Relaxed structures: Pnma ZrPtGe(001) on P42/mnm TiO2(110)

3 cells of ZrPtGe(001) on 4 of TiO2(110), with [100] along [1-10]; the film is strained by −0.9% and −2.8% in the plane and +1.7% along its normal. The learned potential PET-MAD placed the film on the substrate, for up to three pairs of terminations. DFT then relaxed up to 6 Å on each side of the interface, with the rest of the substrate held and the rest of the film rigid, and the same atoms of each slab alone.

The interface (18 Ge, 96 O, 18 Pt, 48 Ti and 18 Zr atoms), relaxed in r2SCAN+rVV10:
198
Lattice="0 6.4877 0 -11.8296 0 0 0 0 44.8" pbc="T T F"
O -11.819 6.484 6.911
O -8.862 6.484 6.911
O -5.905 6.484 6.911
O -2.947 6.484 6.911
Ti -10.333 0.003 7.973
Ti -7.375 0.003 7.973
Ti -4.418 0.003 7.973
Ti -1.461 0.003 7.973
O -10.346 2.026 8.039
O -7.389 2.026 8.039
O -4.431 2.026 8.039
O -1.474 2.026 8.039
O -10.345 4.46 8.045
O -7.387 4.46 8.045
O -4.43 4.46 8.045
O -1.473 4.46 8.045
Ti -11.826 3.245 8.366
Ti -8.869 3.245 8.366
Ti -5.911 3.245 8.366
Ti -2.954 3.245 8.366
O -8.872 0.003 9.449
O -5.915 0.003 9.449
O -2.957 0.003 9.449
O 0 0.003 9.449
O -8.872 3.242 10.163
O -5.915 3.242 10.163
O -2.957 3.242 10.163
O 0 3.242 10.163
Ti -11.818 6.487 11.301
Ti -8.861 6.487 11.301
Ti -5.903 6.487 11.301
Ti -2.946 6.487 11.301
O -10.351 1.298 11.41
O -7.394 1.298 11.41
O -4.436 1.298 11.41
O -1.479 1.298 11.41
O -10.352 5.187 11.41
O -7.394 5.187 11.41
O -4.437 5.187 11.41
O -1.48 5.187 11.41
Ti -10.351 3.243 11.522
Ti -7.394 3.243 11.522
Ti -4.437 3.243 11.522
Ti -1.479 3.243 11.522
O -8.872 3.244 12.698
O -5.915 3.244 12.698
O -2.957 3.244 12.698
O 0 3.244 12.698
O -8.872 0 13.402
O -5.915 0 13.402
O -2.957 0 13.402
O 0 0 13.402
Ti -10.351 0 14.672
Ti -7.394 0 14.672
Ti -4.436 0 14.672
Ti -1.479 0 14.672
O -10.351 1.974 14.672
O -7.394 1.974 14.672
O -4.436 1.974 14.672
O -1.479 1.974 14.672
Ti -8.872 3.244 14.672
Ti -5.915 3.244 14.672
Ti -2.957 3.244 14.672
Ti 0 3.244 14.672
O -10.351 4.514 14.672
O -7.394 4.514 14.672
O -4.436 4.514 14.672
O -1.479 4.514 14.672
O -8.872 0 15.941
O -5.915 0 15.941
O -2.957 0 15.941
O 0 0 15.941
O -8.872 3.244 16.645
O -5.915 3.244 16.645
O -2.957 3.244 16.645
O 0 3.244 16.645
Ti -8.872 0 17.915
Ti -5.915 0 17.915
Ti -2.957 0 17.915
Ti 0 0 17.915
O -10.351 1.27 17.915
O -7.394 1.27 17.915
O -4.436 1.27 17.915
O -1.479 1.27 17.915
Ti -10.351 3.244 17.915
Ti -7.394 3.244 17.915
Ti -4.436 3.244 17.915
Ti -1.479 3.244 17.915
O -10.351 5.218 17.915
O -7.394 5.218 17.915
O -4.436 5.218 17.915
O -1.479 5.218 17.915
O -8.872 3.244 19.185
O -5.915 3.244 19.185
O -2.957 3.244 19.185
O 0 3.244 19.185
O -8.872 0 19.889
O -5.915 0 19.889
O -2.957 0 19.889
O 0 0 19.889
Ti -11.819 3.222 21.131
Ti -2.961 3.219 21.131
Ti -10.385 6.463 21.116
Ti -7.388 6.465 21.051
Ti -4.39 6.463 21.118
O -10.338 1.973 21.178
O -7.394 1.97 21.198
O -4.45 1.973 21.179
O -1.48 1.98 21.163
Ti -8.866 3.232 21.183
Ti -5.915 3.237 21.183
O -10.355 4.531 21.172
O -7.394 4.526 21.159
O -4.435 4.531 21.172
O -1.48 4.532 21.187
Ti -1.472 6.461 21.161
O -8.868 6.458 22.43
O -5.922 6.458 22.43
O -2.953 0.046 22.48
O -0.006 0.047 22.48
O -11.807 3.253 23.129
O -2.982 3.254 23.129
O -8.854 3.303 23.204
O -5.935 3.304 23.204
Ti -8.862 0.002 24.229
Ti -5.927 0.003 24.228
Ti -1.48 3.413 24.285
Ti -11.805 0.085 24.376
Ti -2.984 0.084 24.376
O -7.394 1.279 24.379
O -4.504 1.284 24.448
Ti -7.394 3.254 24.424
O -10.284 1.284 24.451
Ti -10.403 3.303 24.515
Ti -4.386 3.302 24.515
O -10.35 5.254 24.53
O -4.44 5.254 24.53
O -1.48 5.289 24.485
O -7.394 5.237 24.558
O -1.481 1.294 24.7
O -2.87 3.202 25.68
O -0.089 3.2 25.68
O -8.963 3.164 25.81
O -5.828 3.163 25.811
Zr -1.482 2.06 26.98
Ge -11.337 0.088 27.143
Ge -7.399 0.094 27.148
Ge -3.461 0.09 27.143
Zr -9.299 2.03 27.499
Zr -5.499 2.029 27.501
Zr -9.384 5.322 28.536
Zr -5.414 5.322 28.535
Zr -1.484 5.364 28.565
Ge -11.383 3.429 28.832
Ge -3.415 3.429 28.832
Ge -7.399 3.458 28.939
Pt -11.362 0.989 29.492
Pt -3.438 0.989 29.492
Pt -7.4 0.941 29.559
Pt -9.391 2.867 30.481
Pt -5.408 2.867 30.481
Pt -1.485 2.885 30.509
Ge -9.402 0.31 30.892
Ge -5.397 0.31 30.891
Ge -1.485 0.327 30.907
Zr -11.348 4.902 31.298
Zr -7.399 4.925 31.33
Zr -3.451 4.902 31.298
Zr -11.344 1.733 32.432
Zr -7.4 1.732 32.424
Zr -3.456 1.733 32.432
Ge -9.371 3.606 32.937
Ge -5.428 3.606 32.937
Ge -1.485 3.606 32.937
Pt -9.37 6.104 33.309
Pt -5.427 6.104 33.309
Pt -1.483 6.104 33.309
Pt -11.34 4.057 34.564
Pt -7.397 4.057 34.564
Pt -3.454 4.057 34.564
Ge -11.343 0.117 34.682
Ge -7.4 0.117 34.682
Ge -3.457 0.117 34.682
Zr -9.373 2.053 35.272
Zr -5.43 2.053 35.272
Zr -1.486 2.053 35.272
Zr -9.371 5.4 36.413
Zr -5.427 5.4 36.413
Zr -1.484 5.4 36.413
Pt -11.343 0.828 37.018
Pt -7.399 0.828 37.018
Pt -3.456 0.828 37.018
Ge -11.343 3.72 37.271
Ge -7.4 3.72 37.271
Ge -3.457 3.72 37.271
Pt -9.372 2.531 37.861
Pt -5.429 2.531 37.861
Pt -1.486 2.531 37.861

The strained slab of Pnma ZrPtGe(001) alone (18 Ge, 18 Pt and 18 Zr atoms), relaxed in r2SCAN+rVV10:
54
Lattice="0 6.4877 0 -11.8296 0 0 0 0 24" pbc="T T F"
Ge -11.347 0.244 6.624
Ge -7.403 0.244 6.624
Ge -3.46 0.244 6.624
Zr -9.375 2.008 7.202
Zr -5.432 2.008 7.202
Zr -1.489 2.008 7.202
Zr -9.375 5.452 8.089
Zr -5.432 5.452 8.089
Zr -1.488 5.452 8.089
Ge -11.347 3.559 8.361
Ge -7.403 3.559 8.361
Ge -3.46 3.559 8.361
Pt -11.347 1.032 9.113
Pt -7.403 1.032 9.113
Pt -3.46 1.032 9.113
Pt -9.375 2.94 10.03
Pt -5.432 2.94 10.03
Pt -1.488 2.94 10.03
Ge -9.375 0.367 10.478
Ge -5.431 0.367 10.478
Ge -1.488 0.367 10.478
Zr -11.346 4.957 10.846
Zr -7.403 4.957 10.846
Zr -3.46 4.957 10.846
Zr -11.346 1.79 12.005
Zr -7.403 1.79 12.005
Zr -3.46 1.79 12.005
Ge -9.374 3.662 12.501
Ge -5.431 3.662 12.501
Ge -1.488 3.662 12.501
Pt -9.373 6.16 12.873
Pt -5.43 6.16 12.873
Pt -1.487 6.16 12.873
Pt -11.344 4.113 14.128
Pt -7.4 4.113 14.128
Pt -3.457 4.113 14.128
Ge -11.346 0.173 14.246
Ge -7.403 0.173 14.246
Ge -3.46 0.173 14.246
Zr -9.376 2.109 14.836
Zr -5.433 2.109 14.836
Zr -1.49 2.109 14.836
Zr -9.374 5.456 15.977
Zr -5.431 5.456 15.977
Zr -1.488 5.456 15.977
Pt -11.346 0.883 16.582
Pt -7.403 0.883 16.582
Pt -3.46 0.883 16.582
Ge -11.346 3.776 16.834
Ge -7.403 3.776 16.834
Ge -3.46 3.776 16.834
Pt -9.376 2.587 17.425
Pt -5.432 2.587 17.425
Pt -1.489 2.587 17.425

The interface (18 Ge, 96 O, 18 Pt, 48 Ti and 18 Zr atoms), relaxed in r2SCAN+rVV10:
198
Lattice="0 6.4877 0 -11.8296 0 0 0 0 44.8" pbc="T T F"
O -11.819 6.484 7.136
O -8.862 6.484 7.136
O -5.905 6.484 7.136
O -2.947 6.484 7.136
Ti -10.333 0.003 8.198
Ti -7.375 0.003 8.198
Ti -4.418 0.003 8.198
Ti -1.461 0.003 8.198
O -10.346 2.026 8.264
O -7.389 2.026 8.264
O -4.431 2.026 8.264
O -1.474 2.026 8.264
O -10.345 4.46 8.27
O -7.387 4.46 8.27
O -4.43 4.46 8.27
O -1.473 4.46 8.27
Ti -11.826 3.245 8.591
Ti -8.869 3.245 8.591
Ti -5.911 3.245 8.591
Ti -2.954 3.245 8.591
O -8.872 0.003 9.674
O -5.915 0.003 9.674
O -2.957 0.003 9.674
O 0 0.003 9.674
O -8.872 3.242 10.388
O -5.915 3.242 10.388
O -2.957 3.242 10.388
O 0 3.242 10.388
Ti -11.818 6.487 11.526
Ti -8.861 6.487 11.526
Ti -5.903 6.487 11.526
Ti -2.946 6.487 11.526
O -10.351 1.298 11.635
O -7.394 1.298 11.635
O -4.436 1.298 11.635
O -1.479 1.298 11.635
O -10.352 5.187 11.635
O -7.394 5.187 11.635
O -4.437 5.187 11.635
O -1.48 5.187 11.635
Ti -10.351 3.243 11.747
Ti -7.394 3.243 11.747
Ti -4.437 3.243 11.747
Ti -1.479 3.243 11.747
O -8.872 3.244 12.923
O -5.915 3.244 12.923
O -2.957 3.244 12.923
O 0 3.244 12.923
O -8.872 0 13.627
O -5.915 0 13.627
O -2.957 0 13.627
O 0 0 13.627
Ti -10.351 0 14.897
Ti -7.394 0 14.897
Ti -4.436 0 14.897
Ti -1.479 0 14.897
O -10.351 1.974 14.897
O -7.394 1.974 14.897
O -4.436 1.974 14.897
O -1.479 1.974 14.897
Ti -8.872 3.244 14.897
Ti -5.915 3.244 14.897
Ti -2.957 3.244 14.897
Ti 0 3.244 14.897
O -10.351 4.514 14.897
O -7.394 4.514 14.897
O -4.436 4.514 14.897
O -1.479 4.514 14.897
O -8.872 0 16.166
O -5.915 0 16.166
O -2.957 0 16.166
O 0 0 16.166
O -8.872 3.244 16.87
O -5.915 3.244 16.87
O -2.957 3.244 16.87
O 0 3.244 16.87
Ti -8.872 0 18.14
Ti -5.915 0 18.14
Ti -2.957 0 18.14
Ti 0 0 18.14
O -10.351 1.27 18.14
O -7.394 1.27 18.14
O -4.436 1.27 18.14
O -1.479 1.27 18.14
Ti -10.351 3.244 18.14
Ti -7.394 3.244 18.14
Ti -4.436 3.244 18.14
Ti -1.479 3.244 18.14
O -10.351 5.218 18.14
O -7.394 5.218 18.14
O -4.436 5.218 18.14
O -1.479 5.218 18.14
O -8.872 3.244 19.41
O -5.915 3.244 19.41
O -2.957 3.244 19.41
O 0 3.244 19.41
O -8.872 0 20.114
O -5.915 0 20.114
O -2.957 0 20.114
O 0 0 20.114
Ti -10.421 0.001 21.343
Ti -7.394 0.004 21.255
Ti -4.366 0.002 21.342
O -10.328 1.967 21.408
O -7.393 1.965 21.394
O -4.459 1.967 21.408
O -1.479 1.967 21.384
Ti -8.859 3.248 21.387
Ti -5.928 3.249 21.386
Ti -2.958 3.243 21.352
Ti -0.001 3.243 21.352
O -10.335 4.518 21.403
O -7.394 4.52 21.373
O -4.452 4.518 21.403
O -1.479 4.513 21.392
Ti -1.478 0.001 21.463
O -11.812 0.005 22.678
O -2.975 0.005 22.678
O -8.834 6.465 22.662
O -5.952 6.465 22.662
O -11.821 3.234 23.337
O -2.966 3.234 23.337
O -8.795 3.274 23.434
O -5.992 3.275 23.435
Ti -8.895 0.024 24.446
Ti -5.893 0.024 24.445
Ti -10.284 3.261 24.468
Ti -4.503 3.261 24.468
O -1.479 5.271 24.545
Ti -1.478 3.262 24.575
Ti -2.944 0.005 24.69
Ti -0.013 0.004 24.693
O -10.323 1.261 24.655
O -4.464 1.261 24.655
O -10.294 5.242 24.674
O -4.493 5.242 24.674
O -7.394 1.248 24.769
O -1.479 1.274 24.806
O -7.394 5.225 24.976
Ti -7.393 3.207 25.065
O -9.137 3.194 25.974
O -5.65 3.193 25.974
O -2.799 3.423 25.955
O -0.158 3.423 25.955
Pt -11.464 5.167 27.189
Pt -3.324 5.167 27.189
Pt -7.393 5.057 27.29
Ge -7.394 1.015 27.635
Ge -11.303 1.052 27.561
Ge -3.485 1.052 27.561
Zr -1.48 2.955 27.665
Zr -9.303 2.884 27.995
Zr -5.485 2.884 27.995
Zr -9.399 6.195 29.118
Zr -5.389 6.194 29.118
Zr -1.479 6.206 29.072
Ge -11.342 4.244 29.567
Ge -3.446 4.244 29.567
Ge -7.394 4.304 29.621
Pt -11.343 1.759 30.026
Pt -3.446 1.758 30.026
Pt -7.394 1.786 30.074
Pt -1.479 3.717 31.041
Pt -9.363 3.707 31.063
Pt -5.426 3.707 31.063
Ge -9.382 1.161 31.487
Ge -5.407 1.162 31.487
Ge -1.479 1.168 31.486
Zr -11.345 5.766 31.925
Zr -7.394 5.792 31.944
Zr -3.443 5.766 31.925
Zr -11.338 2.559 33.011
Zr -7.394 2.559 33.011
Zr -3.451 2.559 33.011
Ge -9.365 4.392 33.507
Ge -5.421 4.392 33.507
Ge -1.478 4.392 33.507
Pt -9.364 0.426 33.912
Pt -5.421 0.426 33.912
Pt -1.478 0.426 33.912
Pt -11.335 5.001 34.98
Pt -7.392 5.001 34.98
Pt -3.449 5.001 34.98
Ge -11.338 1.037 35.289
Ge -7.395 1.037 35.289
Ge -3.451 1.037 35.289
Zr -9.368 3.005 35.98
Zr -5.425 3.005 35.98
Zr -1.482 3.005 35.98
Zr -9.368 6.163 36.905
Zr -5.425 6.163 36.905
Zr -1.482 6.163 36.905
Pt -11.338 1.806 37.6
Pt -7.394 1.806 37.6
Pt -3.451 1.806 37.6
Ge -11.342 4.361 37.587
Ge -7.399 4.361 37.587
Ge -3.455 4.361 37.587

The strained slab of Pnma ZrPtGe(001) alone (18 Ge, 18 Pt and 18 Zr atoms), relaxed in r2SCAN+rVV10:
54
Lattice="0 6.4877 0 -11.8296 0 0 0 0 24" pbc="T T F"
Ge -11.336 0.915 6.902
Ge -7.393 0.915 6.902
Ge -3.45 0.915 6.902
Pt -11.336 4.835 6.904
Pt -7.393 4.835 6.904
Pt -3.45 4.836 6.904
Zr -9.365 2.758 7.576
Zr -5.422 2.758 7.576
Zr -1.478 2.758 7.576
Zr -9.365 6.066 8.546
Zr -5.421 6.066 8.546
Zr -1.478 6.066 8.546
Ge -11.336 4.096 9.206
Ge -7.393 4.096 9.206
Ge -3.45 4.096 9.206
Pt -11.336 1.559 9.476
Pt -7.393 1.559 9.476
Pt -3.45 1.559 9.476
Pt -9.365 3.476 10.553
Pt -5.422 3.476 10.553
Pt -1.478 3.476 10.553
Ge -9.365 0.954 10.987
Ge -5.421 0.954 10.987
Ge -1.478 0.954 10.987
Zr -11.336 5.599 11.475
Zr -7.393 5.599 11.475
Zr -3.449 5.599 11.475
Zr -11.336 2.359 12.523
Zr -7.393 2.359 12.523
Zr -3.45 2.359 12.523
Ge -9.364 4.193 13.018
Ge -5.42 4.193 13.018
Ge -1.477 4.193 13.018
Pt -9.363 0.226 13.424
Pt -5.42 0.226 13.424
Pt -1.476 0.226 13.424
Pt -11.334 4.801 14.492
Pt -7.391 4.801 14.492
Pt -3.447 4.801 14.492
Ge -11.337 0.838 14.801
Ge -7.394 0.838 14.801
Ge -3.45 0.838 14.801
Zr -9.367 2.805 15.492
Zr -5.424 2.805 15.492
Zr -1.481 2.805 15.492
Zr -9.367 5.963 16.417
Zr -5.424 5.963 16.417
Zr -1.481 5.963 16.417
Pt -11.336 1.606 17.111
Pt -7.393 1.606 17.111
Pt -3.45 1.606 17.111
Ge -11.341 4.162 17.099
Ge -7.397 4.162 17.099
Ge -3.454 4.162 17.099

The interface (18 Ge, 96 O, 18 Pt, 48 Ti and 18 Zr atoms), relaxed in r2SCAN+rVV10:
198
Lattice="0 6.4877 0 -11.8296 0 0 0 0 44.8" pbc="T T F"
O -11.819 6.484 6.747
O -8.862 6.484 6.747
O -5.905 6.484 6.747
O -2.947 6.484 6.747
Ti -10.333 0.003 7.809
Ti -7.375 0.003 7.809
Ti -4.418 0.003 7.809
Ti -1.461 0.003 7.809
O -10.346 2.026 7.875
O -7.389 2.026 7.875
O -4.431 2.026 7.875
O -1.474 2.026 7.875
O -10.345 4.46 7.881
O -7.387 4.46 7.881
O -4.43 4.46 7.881
O -1.473 4.46 7.881
Ti -11.826 3.245 8.203
Ti -8.869 3.245 8.203
Ti -5.911 3.245 8.203
Ti -2.954 3.245 8.203
O -8.872 0.003 9.286
O -5.915 0.003 9.286
O -2.957 0.003 9.286
O 0 0.003 9.286
O -8.872 3.242 10
O -5.915 3.242 10
O -2.957 3.242 10
O 0 3.242 10
Ti -11.818 6.487 11.138
Ti -8.861 6.487 11.138
Ti -5.903 6.487 11.138
Ti -2.946 6.487 11.138
O -10.351 1.298 11.247
O -7.394 1.298 11.247
O -4.436 1.298 11.247
O -1.479 1.298 11.247
O -10.352 5.187 11.246
O -7.394 5.187 11.246
O -4.437 5.187 11.246
O -1.48 5.187 11.246
Ti -10.351 3.243 11.358
Ti -7.394 3.243 11.358
Ti -4.437 3.243 11.358
Ti -1.479 3.243 11.358
O -8.872 3.244 12.534
O -5.915 3.244 12.534
O -2.957 3.244 12.534
O 0 3.244 12.534
O -8.872 0 13.238
O -5.915 0 13.238
O -2.957 0 13.238
O 0 0 13.238
Ti -10.351 0 14.508
Ti -7.394 0 14.508
Ti -4.436 0 14.508
Ti -1.479 0 14.508
O -10.351 1.974 14.508
O -7.394 1.974 14.508
O -4.436 1.974 14.508
O -1.479 1.974 14.508
Ti -8.872 3.244 14.508
Ti -5.915 3.244 14.508
Ti -2.957 3.244 14.508
Ti 0 3.244 14.508
O -10.351 4.514 14.508
O -7.394 4.514 14.508
O -4.436 4.514 14.508
O -1.479 4.514 14.508
O -8.872 0 15.778
O -5.915 0 15.778
O -2.957 0 15.778
O 0 0 15.778
O -8.872 3.244 16.482
O -5.915 3.244 16.482
O -2.957 3.244 16.482
O 0 3.244 16.482
Ti -8.872 0 17.752
Ti -5.915 0 17.752
Ti -2.957 0 17.752
Ti 0 0 17.752
O -10.351 1.27 17.752
O -7.394 1.27 17.752
O -4.436 1.27 17.752
O -1.479 1.27 17.752
Ti -10.351 3.244 17.752
Ti -7.394 3.244 17.752
Ti -4.436 3.244 17.752
Ti -1.479 3.244 17.752
O -10.351 5.218 17.752
O -7.394 5.218 17.752
O -4.436 5.218 17.752
O -1.479 5.218 17.752
O -8.872 3.244 19.022
O -5.915 3.244 19.022
O -2.957 3.244 19.022
O 0 3.244 19.022
O -8.872 0 19.726
O -5.915 0 19.726
O -2.957 0 19.726
O 0 0 19.726
Ti -7.393 0.001 20.925
Ti -4.42 0 20.949
Ti -8.88 3.238 20.948
Ti -5.909 3.238 20.948
Ti -10.367 6.487 20.949
O -10.364 1.961 20.989
O -7.394 1.963 20.997
O -4.423 1.961 20.989
O -1.479 1.963 21.02
Ti -2.958 3.238 20.986
Ti -0.001 3.238 20.986
O -10.357 4.522 21.024
O -7.394 4.521 21.042
O -4.431 4.522 21.024
O -1.479 4.521 21.041
Ti -1.479 6.485 20.964
O -8.88 0.029 22.297
O -5.908 0.029 22.297
O -2.957 0.007 22.328
O 0 0.008 22.328
O -8.929 3.161 22.958
O -5.859 3.161 22.957
O -2.956 3.194 23.047
O -0.002 3.194 23.047
Ti -7.394 3.215 24.07
Ti -8.879 6.452 24.107
Ti -5.909 6.451 24.107
Ti -1.479 3.202 24.236
O -7.394 5.185 24.234
Ti -2.95 6.446 24.162
Ti -0.008 6.446 24.162
Ti -10.301 3.21 24.31
Ti -4.486 3.21 24.31
O -10.332 5.189 24.338
O -4.455 5.189 24.338
O -7.394 1.195 24.408
O -1.479 1.227 24.444
O -1.479 5.193 24.388
O -10.347 1.208 24.464
O -4.44 1.208 24.464
O -8.755 3.255 25.527
O -6.032 3.255 25.527
O -11.769 3.264 25.616
O -3.019 3.264 25.616
Zr -7.393 3.34 27.079
Pt -11.268 0.31 27.312
Pt -7.396 0.344 27.305
Pt -3.522 0.311 27.312
Zr -11.423 3.339 27.536
Zr -3.367 3.339 27.535
Pt -9.336 5.035 28.034
Pt -5.454 5.037 28.035
Pt -1.48 5.144 28.07
Ge -1.48 1.359 28.162
Ge -9.338 1.486 28.26
Ge -5.453 1.485 28.26
Zr -11.305 6.071 29.898
Zr -7.396 6.059 29.866
Zr -3.485 6.071 29.897
Ge -9.35 3.93 30.259
Ge -5.441 3.931 30.259
Ge -1.481 3.966 30.276
Pt -9.364 1.467 30.742
Pt -5.427 1.467 30.742
Pt -1.48 1.483 30.662
Pt -11.329 3.633 31.801
Pt -7.396 3.623 31.815
Pt -3.462 3.633 31.801
Ge -11.358 1.076 32.254
Ge -7.395 1.063 32.254
Ge -3.433 1.076 32.254
Zr -9.366 5.631 32.716
Zr -5.423 5.631 32.716
Zr -1.48 5.631 32.716
Zr -9.367 2.348 33.807
Zr -5.424 2.348 33.807
Zr -1.481 2.348 33.807
Ge -11.338 4.218 34.23
Ge -7.395 4.218 34.23
Ge -3.451 4.218 34.23
Pt -11.337 0.303 34.683
Pt -7.394 0.303 34.683
Pt -3.451 0.303 34.683
Pt -9.366 4.893 35.598
Pt -5.423 4.893 35.598
Pt -1.48 4.893 35.598
Ge -9.369 0.982 36.322
Ge -5.426 0.982 36.322
Ge -1.483 0.982 36.322
Zr -11.341 2.842 36.658
Zr -7.398 2.842 36.658
Zr -3.454 2.842 36.658
Zr -11.343 5.881 37.474
Zr -7.4 5.881 37.474
Zr -3.457 5.881 37.474
Ge -9.368 4.154 38.136
Ge -5.425 4.154 38.136
Ge -1.481 4.154 38.136

The strained slab of Pnma ZrPtGe(001) alone (18 Ge, 18 Pt and 18 Zr atoms), relaxed in r2SCAN+rVV10:
54
Lattice="0 6.4877 0 -11.8296 0 0 0 0 24" pbc="T T F"
Pt -11.339 6.415 6.56
Pt -7.396 6.415 6.56
Pt -3.453 6.416 6.56
Ge -9.368 1.147 7.115
Ge -5.425 1.147 7.115
Ge -1.482 1.147 7.115
Pt -9.368 4.698 7.396
Pt -5.425 4.699 7.396
Pt -1.482 4.699 7.396
Zr -11.34 2.811 8.027
Zr -7.396 2.811 8.027
Zr -3.453 2.811 8.027
Zr -11.34 5.951 9.139
Zr -7.396 5.951 9.139
Zr -3.453 5.951 9.139
Ge -9.368 4.016 9.742
Ge -5.425 4.016 9.742
Ge -1.482 4.016 9.742
Pt -5.425 1.438 9.85
Pt -9.368 1.438 9.85
Pt -1.482 1.438 9.85
Pt -11.34 3.436 11.108
Pt -7.396 3.436 11.108
Pt -3.453 3.436 11.108
Ge -11.34 0.947 11.505
Ge -7.396 0.947 11.505
Ge -3.453 0.947 11.505
Zr -9.367 5.568 12.003
Zr -5.424 5.568 12.003
Zr -1.481 5.568 12.003
Zr -9.369 2.284 13.094
Zr -5.426 2.284 13.094
Zr -1.482 2.284 13.094
Ge -11.339 4.155 13.518
Ge -7.396 4.155 13.518
Ge -3.453 4.155 13.518
Pt -11.339 0.24 13.97
Pt -7.396 0.24 13.97
Pt -3.452 0.24 13.97
Pt -9.367 4.83 14.885
Pt -5.424 4.83 14.885
Pt -1.481 4.83 14.885
Ge -9.371 0.919 15.609
Ge -5.427 0.919 15.609
Ge -1.484 0.919 15.609
Zr -11.342 2.779 15.945
Zr -7.399 2.779 15.945
Zr -3.456 2.779 15.945
Zr -11.344 5.818 16.761
Zr -7.401 5.818 16.761
Zr -3.458 5.818 16.761
Ge -9.369 4.091 17.423
Ge -5.426 4.091 17.423
Ge -1.483 4.091 17.423
